Relaxed surfaces of TeO2 (P21/c)

Miller indices refer to the conventional cell with roughly a = 4.2 Å, b = 8.5 Å, c = 5.3 Å, beta = 97.9°. A slab's termination, or an adsorbate's site, needn't be the most stable one. Unless it was free, the lattice is the bulk crystal's, which may come from another functional.

A (010) slab (16 O and 8 Te atoms), relaxed in r2SCAN+rVV10:
24
Lattice="4.1948 0 0 -0.724 5.2222 0 0 0 28.9687" pbc="T T F"
O 3.164 2.147 7.113
Te 0.026 3.959 7.426
O 2.423 4.641 7.773
O 1.017 0.552 8.353
Te 3.421 1.22 8.736
O 0.299 3.074 9.073
O 0.67 0.486 11.373
Te 3.084 3.862 11.698
O 0.68 3.209 12.105
O 2.813 2.039 12.609
Te 0.409 1.386 13.019
O 2.82 4.759 13.345
O 3.182 2.148 15.624
Te 0.047 3.997 15.95
O 2.451 4.65 16.359
O 1.042 0.597 16.864
Te 3.446 1.251 17.271
O 0.308 3.097 17.596
O 0.661 0.463 19.896
Te 3.059 3.831 20.232
O 0.655 3.163 20.615
O 2.785 2.03 21.196
Te 0.388 1.348 21.543
O 2.802 4.758 21.856
